Relaxed structures from a DFT study of one Nb atom on free-standing pristine monolayer 1H-WSe2

They can include metastable forms and reference structures, such as a clean host or a free molecule. Learned potentials proposed many of the starting structures, and made any amorphous part.

A slab (NbSe54W27, net moment 3 μB), relaxed in r2SCAN+rVV10:
82
Lattice="14.8463 8.5715 0 -14.8463 8.5715 0 0 0 17" pbc="T T F"
Se 1.647 0.951 6.047
Se -3.3 3.798 6.04
Se -0.002 3.798 6.04
Se 3.299 3.806 6.029
Se 6.605 3.814 6.028
Se -11.559 6.672 6.041
Se -8.251 6.667 6.021
Se -4.949 6.666 6.02
Se -1.651 6.658 6.028
Se 1.647 6.665 6.02
Se 4.95 6.666 6.021
Se 8.257 6.672 6.041
Se -9.901 9.527 6.029
Se -6.599 9.526 6.021
Se -3.297 9.525 6.029
Se -0.005 9.525 6.029
Se 3.297 9.525 6.021
Se 6.6 9.526 6.029
Se 9.898 9.523 6.047
Se -4.94 12.388 6.041
Se -1.651 12.383 6.047
Se 1.639 12.387 6.041
Se 4.94 12.386 6.028
Se 8.246 12.378 6.029
Se 11.577 6.685 6.128
Se 13.196 9.488 6.128
Se -0.033 15.256 6.128
W 0.028 1.916 7.728
W 3.302 1.907 7.705
W -8.252 4.764 7.69
W -4.954 4.768 7.693
W -1.651 4.761 7.704
W 1.653 4.768 7.694
W 4.95 4.764 7.69
W 8.248 4.762 7.705
W -13.174 7.639 7.728
W -9.891 7.62 7.694
W -6.6 7.619 7.685
W -3.301 7.616 7.69
W 0 7.616 7.69
W 3.298 7.619 7.685
W 6.59 7.62 7.694
W 9.872 7.639 7.728
W -8.246 10.477 7.69
W -4.953 10.47 7.694
W -1.651 10.472 7.705
W 1.652 10.469 7.694
W 4.945 10.477 7.69
W 8.243 10.479 7.704
W 11.517 10.488 7.728
W -3.295 13.303 7.728
W -0.005 13.302 7.728
W 3.297 13.334 7.705
W 13.195 7.619 7.838
Se 1.671 0.966 9.398
Se -6.606 3.818 9.361
Se -3.315 3.839 9.375
Se 0.013 3.839 9.375
Se 3.305 3.818 9.361
Se 6.593 3.807 9.36
Se -11.516 6.665 9.376
Se -8.242 6.667 9.356
Se -4.954 6.673 9.356
Se -1.651 6.671 9.359
Se 1.652 6.672 9.356
Se 4.941 6.667 9.356
Se 8.214 6.665 9.376
Se -9.888 9.526 9.361
Se -6.603 9.517 9.356
Se -3.304 9.513 9.361
Se 0.003 9.513 9.361
Se 3.301 9.517 9.356
Se 6.586 9.526 9.361
Se 9.873 9.538 9.398
Se -4.967 12.354 9.376
Se -1.651 12.354 9.399
Se 1.667 12.354 9.376
Se 4.952 12.378 9.36
Se -1.651 1.09 9.467
Se 11.428 6.599 9.468
Se 0.116 15.17 9.467
Nb 13.195 7.622 10.98

A slab (NbSe54W27, net moment 3 μB), relaxed in r2SCAN+rVV10:
82
Lattice="14.8463 8.5715 0 -14.8463 8.5715 0 0 0 17" pbc="T T F"
Se -6.577 3.801 6.028
Se -3.279 3.797 6.045
Se 3.317 3.797 6.045
Se -1.63 6.644 6.039
Se 1.668 6.644 6.039
Se -11.537 6.661 6.04
Se -8.237 6.66 6.028
Se -4.931 6.652 6.028
Se 4.969 6.652 6.028
Se 8.275 6.66 6.027
Se -9.888 9.517 6.04
Se -6.581 9.512 6.02
Se -3.279 9.511 6.02
Se 0.019 9.503 6.027
Se 3.317 9.511 6.02
Se 6.619 9.512 6.02
Se 9.926 9.517 6.039
Se -8.231 12.372 6.028
Se -4.929 12.371 6.02
Se -1.627 12.37 6.028
Se 1.665 12.37 6.028
Se 4.967 12.371 6.02
Se -3.271 15.233 6.039
Se 0.019 15.228 6.045
Se -1.6 0.959 6.125
Se 1.638 0.959 6.125
Se 0.019 3.762 6.125
W -3.305 1.913 7.725
W -4.934 4.753 7.703
W -1.66 4.762 7.725
W 1.698 4.762 7.726
W 4.972 4.753 7.703
W -9.88 7.608 7.704
W -6.582 7.61 7.69
W -3.284 7.614 7.692
W 0.019 7.606 7.703
W 3.323 7.614 7.693
W 6.62 7.61 7.689
W 9.918 7.608 7.703
W -11.503 10.484 7.726
W -8.222 10.466 7.693
W -4.93 10.465 7.684
W -1.631 10.462 7.689
W 1.669 10.461 7.689
W 4.968 10.465 7.684
W 8.26 10.465 7.692
W -6.576 13.323 7.689
W -3.283 13.315 7.693
W 0.019 13.317 7.703
W 3.321 13.315 7.693
W 6.614 13.323 7.69
W -1.626 16.148 7.726
W 1.664 16.148 7.726
W 0.019 1.893 7.835
Se -3.303 3.811 9.396
Se 3.341 3.811 9.396
Se -8.225 6.653 9.359
Se -4.936 6.664 9.36
Se -1.645 6.684 9.374
Se 1.683 6.684 9.374
Se 4.975 6.664 9.36
Se 8.263 6.653 9.359
Se -9.846 9.511 9.374
Se -6.572 9.513 9.355
Se -3.284 9.518 9.355
Se 0.019 9.517 9.359
Se 3.322 9.518 9.355
Se 6.61 9.513 9.355
Se 9.885 9.51 9.374
Se -8.218 12.371 9.36
Se -4.933 12.363 9.355
Se -1.635 12.359 9.36
Se 1.672 12.359 9.36
Se 4.971 12.363 9.355
Se 8.256 12.371 9.36
Se -3.298 15.2 9.374
Se 0.019 15.2 9.396
Se 3.336 15.2 9.374
Se 0.019 3.934 9.464
Se -13.061 9.445 9.464
Se 13.098 9.444 9.464
Nb 0.019 1.894 10.98

A slab (NbSe54W27, net moment 3 μB), relaxed in r2SCAN+rVV10:
82
Lattice="14.8463 8.5715 0 -14.8463 8.5715 0 0 0 17" pbc="T T F"
Se -1.641 1.11 6.095
Se 11.469 6.634 6.149
Se -1.718 12.328 6.148
Se 1.789 12.311 6.096
Se -6.623 3.826 6.179
Se 0.008 3.803 6.227
Se 3.286 3.775 6.216
Se -3.329 3.882 6.151
Se 1.651 6.639 6.179
Se 4.953 6.629 6.177
Se -8.285 6.674 6.216
Se -4.98 6.69 6.177
Se -1.659 6.671 6.168
Se 8.234 6.669 6.183
Se -6.617 9.528 6.201
Se -3.305 9.511 6.183
Se 0.011 9.499 6.176
Se 3.347 9.463 6.151
Se 6.597 9.514 6.168
Se 9.881 9.547 6.176
Se -8.253 12.364 6.201
Se -4.967 12.371 6.195
Se 4.946 12.392 6.228
Se -9.934 9.504 6.254
Se -13.231 9.42 6.375
Se 3.191 15.262 6.375
Se -0.082 15.192 6.73
W -3.322 2.008 7.824
W -4.971 4.79 7.841
W -1.677 4.789 7.846
W -3.312 7.612 7.844
W -0.001 7.599 7.837
W 3.312 7.587 7.841
W 6.586 7.612 7.844
W 9.878 7.626 7.843
W 12.857 7.912 7.795
W 1.727 10.406 7.824
W 4.957 10.44 7.847
W -1.654 10.456 7.843
W 8.229 10.486 7.837
W 0.08 12.893 7.795
W -0.046 1.928 7.926
W 3.287 1.924 7.928
W 4.948 4.749 7.864
W -8.24 4.763 7.876
W 1.654 4.77 7.875
W 8.243 4.763 7.862
W -9.887 7.6 7.928
W -6.611 7.625 7.865
W -8.252 10.474 7.883
W -4.952 10.472 7.862
W -3.35 13.303 7.884
W 3.295 13.284 7.927
W -13.157 7.643 8.215
Nb -0.783 14.787 9.301
Se -6.593 3.806 9.52
Se 6.599 3.815 9.536
Se -3.333 3.868 9.519
Se -0.031 3.868 9.541
Se -4.958 6.677 9.519
Se -1.658 6.68 9.513
Se 1.649 6.674 9.52
Se 4.953 6.655 9.519
Se 8.231 6.681 9.516
Se -6.595 9.522 9.536
Se -3.297 9.502 9.516
Se 0.027 9.492 9.489
Se 3.332 9.467 9.52
Se 6.605 9.511 9.513
Se 9.883 9.564 9.489
Se 4.983 12.326 9.541
Se -4.984 12.361 9.544
Se -1.748 1.062 9.578
Se 3.305 3.849 9.56
Se 11.481 6.647 9.609
Se -8.213 6.653 9.56
Se -9.884 9.533 9.575
Se 1.694 12.242 9.577
Se -1.7 12.332 9.61
Se 1.645 1.114 9.656
Se 3.436 15.154 9.656
Se 0.739 15.664 10.905

A slab (NbSe54W27, net moment 3 μB), relaxed in r2SCAN+rVV10:
82
Lattice="14.8463 8.5715 0 -14.8463 8.5715 0 0 0 17" pbc="T T F"
Se -1.68 1.281 6.6
Se -5.121 12.269 6.599
Se -0.04 15.577 6.614
Se 1.638 1.069 6.739
Se -6.594 3.816 6.737
Se 3.294 3.838 6.734
Se 6.544 3.78 6.728
Se -3.326 3.924 6.745
Se 0.016 3.941 6.74
Se -8.286 6.642 6.738
Se 4.98 6.643 6.741
Se -4.982 6.689 6.74
Se 8.252 6.653 6.728
Se 11.559 6.701 6.741
Se 3.391 9.44 6.746
Se -9.937 9.499 6.742
Se -6.651 9.478 6.734
Se -3.314 9.498 6.745
Se 9.909 9.565 6.734
Se 1.816 12.236 6.654
Se -1.664 12.274 6.713
Se -1.654 6.713 6.754
Se 1.679 6.689 6.759
Se 0.073 9.482 6.792
Se 6.633 9.51 6.754
Se 4.978 12.349 6.785
Se 3.243 15.191 6.768
Nb -1.414 14.254 8.305
W -3.303 2.027 8.406
W 3.291 1.95 8.407
W -0.036 2.061 8.403
W -8.219 4.753 8.418
W -4.981 4.809 8.415
W -1.655 4.835 8.421
W 1.677 4.809 8.423
W 4.941 4.75 8.41
W -9.934 7.586 8.407
W -6.645 7.599 8.409
W -3.333 7.622 8.42
W 0.018 7.598 8.439
W 3.36 7.579 8.434
W 6.627 7.592 8.41
W -13.187 7.72 8.376
W 9.882 7.65 8.38
W 13.244 8.179 8.368
W -5.009 10.448 8.397
W -1.665 10.397 8.429
W 4.99 10.423 8.437
W -8.285 10.451 8.399
W 8.273 10.492 8.411
W -3.657 13.116 8.364
W -6.64 13.285 8.386
W 1.818 10.357 8.467
W 3.299 13.25 8.46
W 0.397 12.619 8.58
Se -3.25 15.258 9.961
Se 1.629 1.04 10.055
Se -6.586 3.811 10.093
Se 3.304 3.824 10.093
Se -3.328 3.907 10.085
Se 0.014 3.92 10.094
Se 5.004 6.628 10.095
Se 8.281 6.643 10.055
Se -8.286 6.653 10.084
Se -4.991 6.69 10.09
Se -1.669 6.703 10.101
Se 1.682 6.674 10.109
Se 3.419 9.42 10.148
Se -9.93 9.505 10.065
Se -6.65 9.491 10.07
Se -3.339 9.505 10.088
Se 0.047 9.476 10.101
Se 6.657 9.496 10.085
Se 9.92 9.538 10.063
Se -1.753 12.313 10.071
Se -8.283 12.351 10.068
Se 5.019 12.353 10.086
Se 3.241 15.238 10.054
Se 0 15.433 10.062
Se -1.666 1.235 10.191
Se -5.106 12.294 10.16
Se 1.936 12.234 10.401

A slab (NbSe54W27, net moment 3 μB), relaxed in r2SCAN+rVV10:
82
Lattice="14.8463 8.5715 0 -14.8463 8.5715 0 0 0 17" pbc="T T F"
Se 0.498 15.523 5.644
Nb -0.633 14.877 7.569
Se -3.293 3.795 7.906
Se -0.003 3.79 7.91
Se 3.28 3.784 7.893
Se 6.593 3.806 7.886
Se -8.281 6.664 7.893
Se -4.957 6.664 7.889
Se -1.648 6.661 7.895
Se 1.646 6.662 7.897
Se 4.942 6.662 7.889
Se 8.26 6.677 7.896
Se -13.252 9.45 7.922
Se -9.926 9.508 7.892
Se -6.605 9.522 7.886
Se -3.285 9.53 7.895
Se 0.014 9.528 7.904
Se 3.289 9.537 7.907
Se 6.594 9.529 7.896
Se 9.907 9.535 7.904
Se 13.223 9.493 7.935
Se -4.941 12.386 7.891
Se -1.634 12.421 7.874
Se 1.636 12.419 7.936
Se 4.93 12.389 7.91
Se 8.241 12.381 7.897
Se -3.259 15.233 7.876
Se 3.208 15.228 7.923
W -4.946 10.48 9.55
W -0.011 1.894 9.594
W -4.952 4.763 9.559
W -1.65 4.762 9.569
W 1.646 4.756 9.563
W 4.939 4.752 9.551
W 8.252 4.763 9.55
W -9.929 7.614 9.566
W -6.612 7.616 9.551
W -3.302 7.618 9.553
W -0.002 7.62 9.564
W 3.297 7.617 9.559
W 6.595 7.618 9.554
W 9.914 7.634 9.57
W -11.568 10.452 9.566
W -8.26 10.47 9.55
W -1.629 10.485 9.569
W 1.645 10.483 9.588
W 4.948 10.477 9.57
W 8.247 10.475 9.564
W 11.55 10.469 9.588
W -3.296 13.336 9.577
W 3.284 13.33 9.594
W 6.591 13.334 9.564
W 1.513 16.112 9.578
W 13.217 7.648 9.684
W 0.034 13.338 9.682
Se -6.601 3.812 11.227
Se -3.308 3.821 11.234
Se 0.003 3.818 11.24
Se 3.293 3.794 11.224
Se 6.594 3.806 11.212
Se -8.265 6.67 11.224
Se -4.959 6.672 11.218
Se -1.657 6.671 11.227
Se 1.65 6.664 11.226
Se 4.948 6.656 11.218
Se 8.249 6.671 11.217
Se -13.209 9.473 11.232
Se -9.908 9.519 11.223
Se -6.604 9.523 11.212
Se -3.295 9.524 11.216
Se -0.008 9.519 11.24
Se 3.304 9.512 11.234
Se 6.598 9.517 11.228
Se 9.889 9.521 11.24
Se -4.956 12.377 11.222
Se 4.957 12.381 11.241
Se 3.248 15.254 11.232
Se -1.65 1.009 11.305
Se 11.522 6.652 11.266
Se -1.675 12.368 11.265
Se 1.698 12.354 11.305
Se -0.028 15.223 11.356

A slab (NbSe54W27, net moment 3 μB), relaxed in r2SCAN+rVV10:
82
Lattice="14.8463 8.5715 0 -14.8463 8.5715 0 0 0 17" pbc="T T F"
Se 3.447 15.151 6.446
Se -4.954 6.607 6.622
Se -1.651 6.625 6.625
Se -8.244 6.664 6.617
Se 1.657 6.673 6.597
Se 4.975 6.723 6.57
Se 8.282 6.688 6.625
Se -6.617 9.495 6.594
Se -3.335 9.472 6.57
Se 0.007 9.504 6.578
Se -9.936 9.568 6.633
Se 3.314 9.553 6.594
Se 6.647 9.557 6.622
Se -1.676 12.349 6.649
Se -8.228 12.383 6.578
Se -4.951 12.37 6.597
Se 1.592 12.391 6.632
Se 4.952 12.378 6.618
Se 1.664 1.105 6.652
Se -3.261 3.724 6.71
Se -6.572 3.794 6.652
Se 0.008 3.784 6.711
Se 3.314 3.848 6.651
Se 9.99 9.532 6.71
Se -3.276 15.242 6.708
Se -0.122 15.154 6.658
Se -1.507 0.87 6.93
W -13.135 7.592 7.939
W 5.007 4.835 8.238
W -9.925 7.645 8.25
W -1.685 10.389 8.237
W -4.933 4.736 8.329
W -8.25 4.763 8.288
W -1.649 4.767 8.342
W 1.662 4.826 8.316
W -6.598 7.602 8.278
W -3.318 7.593 8.267
W 0.008 7.621 8.263
W 3.312 7.648 8.251
W 6.611 7.648 8.267
W 9.893 7.613 8.342
W -4.968 10.448 8.25
W -8.244 10.483 8.264
W 1.645 10.469 8.264
W 4.963 10.483 8.278
W 8.277 10.474 8.329
W -6.597 13.324 8.263
W -3.349 13.29 8.316
W 3.262 13.342 8.25
W -3.247 1.874 8.432
W 3.313 1.986 8.377
W -0.063 13.277 8.374
W 0.169 2.017 8.536
W -1.673 15.987 8.535
Se 6.605 3.82 9.923
Se 3.412 3.989 9.936
Se -8.282 6.681 9.93
Se 1.673 6.739 9.948
Se 4.966 6.719 9.923
Se -11.692 6.75 9.861
Se -6.606 9.512 9.929
Se -3.336 9.482 9.922
Se -0.007 9.512 9.922
Se 3.305 9.536 9.93
Se -1.748 12.194 9.936
Se -5 12.323 9.947
Se 4.919 12.402 9.93
Se -6.612 3.817 9.981
Se -3.287 3.819 10.037
Se 8.208 6.648 9.951
Se -4.957 6.662 9.958
Se -1.654 6.709 9.951
Se -9.865 9.532 9.953
Se 6.598 9.532 9.959
Se 9.895 9.507 10.036
Se 1.657 12.348 9.953
Se 0.009 3.986 10.062
Nb -14.027 8.103 10.114
Se -3.453 15.139 10.065
Se 13.301 9.46 10.168
Se -0.515 14.688 10.541
Se 1.872 1.678 10.554

A slab (NbSe54W27, net moment 3 μB), relaxed in r2SCAN+rVV10:
82
Lattice="14.8463 8.5715 0 -14.8463 8.5715 0 0 0 17" pbc="T T F"
Se -1.624 0.937 5.643
Se -0.002 3.866 5.694
Se 11.497 6.639 5.694
Se -13.174 9.509 5.733
Se 0.023 15.225 5.734
Se -6.59 3.804 5.776
Se -3.289 3.759 5.767
Se 3.306 3.806 5.758
Se -11.542 6.663 5.777
Se -8.246 6.663 5.787
Se -4.945 6.652 5.775
Se -1.655 6.675 5.759
Se 1.656 6.678 5.765
Se 4.949 6.669 5.772
Se 8.238 6.666 5.758
Se -9.901 9.528 5.782
Se -6.599 9.513 5.78
Se -3.301 9.521 5.772
Se 0.005 9.528 5.771
Se 3.307 9.529 5.781
Se 6.613 9.527 5.775
Se 9.946 9.54 5.767
Se -8.249 12.374 5.771
Se -4.956 12.369 5.765
Se -1.644 12.376 5.759
Se 1.643 12.382 5.783
Se 4.952 12.38 5.787
W -0.023 1.933 7.316
W 13.16 7.624 7.317
W -3.164 1.827 7.42
W 3.281 1.919 7.429
W -4.93 4.738 7.433
W -8.239 4.756 7.448
W -1.641 4.751 7.405
W 1.645 4.755 7.411
W 4.948 4.761 7.435
W 8.247 4.763 7.429
W -13.202 7.622 7.422
W -9.904 7.621 7.449
W -6.59 7.609 7.448
W -3.298 7.613 7.435
W -0.002 7.619 7.429
W 3.301 7.62 7.44
W 6.604 7.62 7.435
W 9.911 7.616 7.405
W -8.247 10.475 7.445
W -4.949 10.474 7.44
W -1.65 10.477 7.435
W 1.651 10.475 7.446
W 4.961 10.473 7.448
W 8.278 10.471 7.432
W -3.296 13.34 7.411
W -0.022 13.342 7.43
W 3.294 13.337 7.449
Se 1.607 0.947 9.123
Se -3.246 3.736 9.076
Se -6.573 3.794 9.106
Se -0.029 3.778 9.063
Se 3.288 3.821 9.095
Se 6.601 3.815 9.103
Se -4.931 6.641 9.105
Se -1.648 6.647 9.088
Se -11.557 6.672 9.108
Se -8.245 6.664 9.112
Se 1.642 6.652 9.092
Se 4.954 6.667 9.101
Se 8.265 6.675 9.088
Se 11.559 6.706 9.063
Se -9.912 9.534 9.103
Se -6.593 9.519 9.11
Se -3.297 9.519 9.101
Se -0.004 9.518 9.103
Se 3.305 9.521 9.11
Se 6.629 9.521 9.105
Se 9.987 9.513 9.076
Se -4.941 12.394 9.092
Se -1.666 12.384 9.095
Se 1.633 12.387 9.104
Se 4.953 12.379 9.112
Se -0.018 15.278 9.124
Nb -1.021 0.591 9.43
Se -2.147 1.238 11.357

A slab (NbSe54W27, net moment 3 μB), relaxed in r2SCAN+rVV10:
82
Lattice="14.8463 8.5715 0 -14.8463 8.5715 0 0 0 17" pbc="T T F"
Se -0.002 4.008 6.744
Se 3.285 4.046 6.737
Se -8.046 6.518 6.721
Se -3.543 15.088 6.721
Se 1.667 1.199 6.791
Se -3.253 3.76 6.834
Se 6.527 3.772 6.833
Se -4.894 6.613 6.83
Se 8.157 6.622 6.829
Se -1.661 6.713 6.828
Se 4.931 6.735 6.827
Se 1.631 6.792 6.823
Se -6.654 9.459 6.833
Se -3.354 9.5 6.818
Se 6.615 9.517 6.82
Se 9.926 9.459 6.834
Se -0.035 9.57 6.834
Se 3.295 9.578 6.835
Se -5.065 12.291 6.827
Se -1.761 12.326 6.841
Se 8.329 12.292 6.828
Se 1.622 12.4 6.827
Se 5.006 12.351 6.837
Se -0.235 15.085 6.767
Se 3.438 15.148 6.824
Se -9.989 9.446 6.909
Se 13.272 9.423 6.919
W 0.026 2.278 8.5
W 3.265 2.339 8.5
W -8.131 4.7 8.5
W -4.892 4.704 8.499
W 8.16 4.712 8.5
W -1.638 4.813 8.499
W 4.918 4.836 8.5
W 1.637 4.907 8.5
W -9.542 7.3 8.5
W -6.553 7.537 8.5
W 9.813 7.534 8.5
W -3.304 7.621 8.5
W 6.57 7.637 8.5
W -0.025 7.682 8.5
W 3.287 7.688 8.5
W -11.826 8.374 8.5
W -8.284 10.437 8.5
W -5.017 10.403 8.5
W -1.73 10.448 8.5
W 8.283 10.407 8.5
W 11.569 10.424 8.499
W 1.628 10.517 8.5
W 4.985 10.47 8.5
W -0.079 13.237 8.5
W 3.315 13.247 8.5
W -3.458 13.266 8.5
W -2.035 15.861 8.5
Nb 0.33 16.825 8.5
Se -9.989 9.446 10.092
Se 13.272 9.423 10.08
Se 1.666 1.2 10.209
Se -3.253 3.759 10.165
Se 6.527 3.773 10.167
Se -4.894 6.613 10.169
Se 8.157 6.622 10.171
Se -1.662 6.713 10.171
Se 4.931 6.735 10.173
Se 1.63 6.792 10.176
Se -6.654 9.458 10.168
Se -3.354 9.5 10.182
Se 6.615 9.518 10.18
Se 9.926 9.459 10.165
Se -0.035 9.57 10.166
Se 3.295 9.578 10.165
Se -5.065 12.291 10.173
Se -1.761 12.326 10.16
Se 8.329 12.292 10.171
Se 1.622 12.4 10.173
Se 5.007 12.351 10.163
Se -0.235 15.085 10.234
Se 3.439 15.148 10.176
Se -0.003 4.008 10.255
Se 3.284 4.046 10.263
Se -8.045 6.518 10.279
Se -3.543 15.088 10.278

A slab (NbSe54W27, net moment 3 μB), relaxed in r2SCAN+rVV10:
82
Lattice="14.8463 8.5715 0 -14.8463 8.5715 0 0 0 17" pbc="T T F"
Se 0 14.386 6.096
Se -1.792 12.303 7.342
Se 1.789 12.303 7.342
Se -1.665 1.018 7.39
Se 1.668 1.02 7.386
Se -11.408 6.699 7.423
Se 11.403 6.696 7.419
Se -3.33 9.498 7.437
Se -0.001 9.506 7.423
Se 3.328 9.5 7.437
Se -6.585 3.809 7.484
Se -3.32 3.815 7.481
Se 0 3.849 7.454
Se 3.319 3.818 7.481
Se 6.583 3.809 7.484
Se -8.184 6.666 7.478
Se -4.938 6.667 7.478
Se -1.655 6.662 7.461
Se 1.653 6.663 7.461
Se 4.935 6.669 7.477
Se 8.181 6.666 7.477
Se -9.858 9.516 7.509
Se -6.606 9.52 7.476
Se 6.603 9.521 7.477
Se 9.856 9.515 7.508
Se -5.014 12.378 7.456
Se 5.012 12.379 7.457
Nb -0.002 16.144 7.697
W -0.002 13.285 8.784
W 0.005 1.963 9.114
W -1.653 4.764 9.135
W 1.652 4.766 9.135
W -3.289 7.625 9.132
W -0.001 7.622 9.114
W 3.287 7.626 9.132
W -4.954 10.467 9.121
W -1.673 10.475 9.07
W 1.67 10.476 9.07
W 4.951 10.469 9.122
W -3.342 13.361 9.071
W 3.338 13.361 9.072
W -3.315 1.916 9.155
W 3.314 1.919 9.155
W -8.213 4.772 9.151
W -4.949 4.775 9.153
W 4.949 4.776 9.153
W 8.211 4.772 9.15
W -9.799 7.587 9.174
W -6.565 7.623 9.156
W 6.562 7.624 9.156
W 9.797 7.586 9.174
W -12.778 7.773 9.204
W 12.771 7.764 9.204
W -8.231 10.487 9.159
W 8.229 10.486 9.16
Se -0.002 15.331 10.267
Se -1.578 12.461 10.624
Se 1.574 12.461 10.624
Se -0.001 9.563 10.744
Se -1.659 1.036 10.848
Se -6.591 3.815 10.829
Se -3.308 3.819 10.815
Se 0 3.83 10.802
Se 3.308 3.822 10.815
Se 6.59 3.815 10.828
Se -8.172 6.655 10.847
Se -4.915 6.68 10.82
Se -1.638 6.679 10.795
Se 1.636 6.68 10.796
Se 4.913 6.681 10.82
Se 8.169 6.654 10.846
Se -9.87 9.527 10.822
Se -6.574 9.535 10.818
Se 6.572 9.536 10.818
Se 9.869 9.525 10.822
Se -3.277 9.55 10.782
Se 3.274 9.551 10.782
Se -4.94 12.376 10.769
Se 4.937 12.377 10.77
Se 1.662 1.04 10.853
Se -3.434 15.15 10.904
Se 3.428 15.153 10.901

A slab (NbSe54W27, net moment 1 μB), relaxed in r2SCAN+rVV10:
82
Lattice="14.8463 8.5715 0 -14.8463 8.5715 0 0 0 17" pbc="T T F"
Se -3.299 3.785 6.046
Se 3.297 3.785 6.046
Se -8.257 6.648 6.028
Se -4.951 6.64 6.029
Se -1.65 6.632 6.04
Se 1.648 6.632 6.04
Se 4.949 6.64 6.028
Se 8.255 6.648 6.028
Se -9.909 9.506 6.04
Se -6.602 9.5 6.02
Se -3.299 9.499 6.02
Se -0.001 9.492 6.027
Se 3.297 9.499 6.02
Se 6.599 9.5 6.02
Se 9.907 9.506 6.04
Se -8.252 12.36 6.029
Se -4.949 12.359 6.02
Se -1.647 12.358 6.028
Se 1.645 12.359 6.029
Se 4.947 12.359 6.02
Se 8.249 12.36 6.029
Se -3.291 15.221 6.04
Se -0.001 15.216 6.046
Se 3.289 15.221 6.04
Se -1.619 0.947 6.126
Se 1.617 0.947 6.126
Se -0.001 3.75 6.126
W -4.954 4.741 7.704
W 4.952 4.741 7.704
W -1.679 4.75 7.727
W 1.678 4.75 7.727
W -9.9 7.596 7.704
W -6.602 7.598 7.69
W -3.305 7.602 7.693
W -0.001 7.595 7.704
W 3.302 7.602 7.693
W 6.6 7.598 7.69
W 9.897 7.596 7.704
W -1.651 10.45 7.69
W 1.649 10.45 7.69
W -11.524 10.473 7.727
W -8.242 10.454 7.693
W -4.95 10.453 7.685
W 4.948 10.453 7.685
W 8.24 10.454 7.693
W 11.522 10.472 7.727
W -6.597 13.311 7.69
W -3.304 13.303 7.693
W -0.001 13.305 7.704
W 3.301 13.303 7.693
W 6.594 13.311 7.69
W -1.646 16.136 7.727
W 1.644 16.136 7.727
W -0.001 1.882 7.836
Se -3.323 3.799 9.397
Se 3.321 3.8 9.397
Se -8.245 6.641 9.36
Se 8.243 6.641 9.36
Se -4.957 6.652 9.361
Se -1.665 6.672 9.375
Se 1.663 6.672 9.374
Se 4.955 6.652 9.361
Se -9.867 9.499 9.375
Se -6.593 9.501 9.356
Se -3.304 9.506 9.356
Se -0.001 9.505 9.359
Se 3.302 9.506 9.356
Se 6.59 9.501 9.356
Se 9.864 9.499 9.375
Se -1.655 12.347 9.36
Se 1.652 12.347 9.36
Se -8.238 12.359 9.361
Se -4.953 12.351 9.356
Se 4.951 12.351 9.356
Se 8.236 12.359 9.361
Se -3.318 15.188 9.375
Se -0.001 15.188 9.397
Se 3.316 15.188 9.375
Se -0.001 3.923 9.465
Se -13.081 9.433 9.466
Se 13.078 9.432 9.466
Nb -0.002 1.884 10.98

A slab (NbSe54W27, net moment 3 μB), relaxed in r2SCAN+rVV10:
82
Lattice="14.8463 8.5715 0 -14.8463 8.5715 0 0 0 17" pbc="T T F"
Se -1.651 1.13 6.448
Se -6.566 3.814 6.596
Se -3.301 3.82 6.619
Se 0 3.821 6.618
Se 3.265 3.813 6.595
Se 6.588 3.819 6.599
Se -8.188 6.668 6.572
Se -4.896 6.698 6.623
Se 1.595 6.698 6.622
Se 4.886 6.667 6.571
Se -13.178 9.475 6.635
Se -9.886 9.547 6.58
Se -6.563 9.549 6.626
Se 3.262 9.549 6.626
Se 6.584 9.547 6.58
Se 9.876 9.476 6.635
Se 4.958 12.391 6.599
Se 11.409 6.61 6.658
Se -11.508 6.667 6.652
Se -1.651 6.703 6.653
Se 8.206 6.667 6.651
Se -3.246 9.606 6.711
Se -0.055 9.606 6.71
Se -4.932 12.406 6.711
Se 1.633 12.406 6.711
Se 0.135 15.18 6.658
Se -1.65 12.552 6.933
W 13.195 7.692 7.942
W -9.806 7.639 8.24
W 6.504 7.639 8.239
W 0.009 1.875 8.251
W 3.307 1.911 8.266
W 8.185 4.747 8.318
W -8.216 4.765 8.252
W -4.936 4.777 8.279
W -1.651 4.765 8.289
W 1.635 4.777 8.278
W 4.915 4.765 8.252
W -6.568 7.622 8.269
W 3.266 7.622 8.268
W -3.287 7.652 8.33
W -0.015 7.652 8.329
W 11.536 10.446 8.252
W -8.256 10.488 8.265
W -4.956 10.481 8.344
W 1.655 10.481 8.343
W 4.954 10.489 8.264
W 8.238 10.483 8.266
W 3.36 13.318 8.318
W -13.119 7.598 8.378
W 9.816 7.598 8.377
W -1.65 10.543 8.433
W -3.484 13.426 8.538
W 0.184 13.424 8.539
Se -6.585 3.816 9.931
Se -3.296 3.78 9.931
Se -0.005 3.78 9.931
Se 3.284 3.816 9.931
Se 6.522 3.8 9.949
Se -11.337 6.681 9.938
Se -8.194 6.662 9.924
Se 4.893 6.662 9.923
Se 8.034 6.681 9.938
Se 13.196 9.364 9.862
Se -9.885 9.53 9.925
Se 6.584 9.53 9.924
Se 5.023 12.371 9.949
Se 1.672 0.983 9.955
Se -4.942 6.669 9.96
Se -1.65 6.657 9.982
Se 1.641 6.669 9.959
Se -6.635 9.505 9.953
Se -3.316 9.536 10.038
Se 0.015 9.535 10.038
Se 3.334 9.504 9.952
Se 9.872 9.555 9.955
Se -5.11 12.305 10.065
Se 1.809 12.304 10.066
Nb -1.651 15.234 10.117
Se -1.65 12.509 10.169
Se 10.808 6.503 10.548
Se 0.735 15.072 10.552
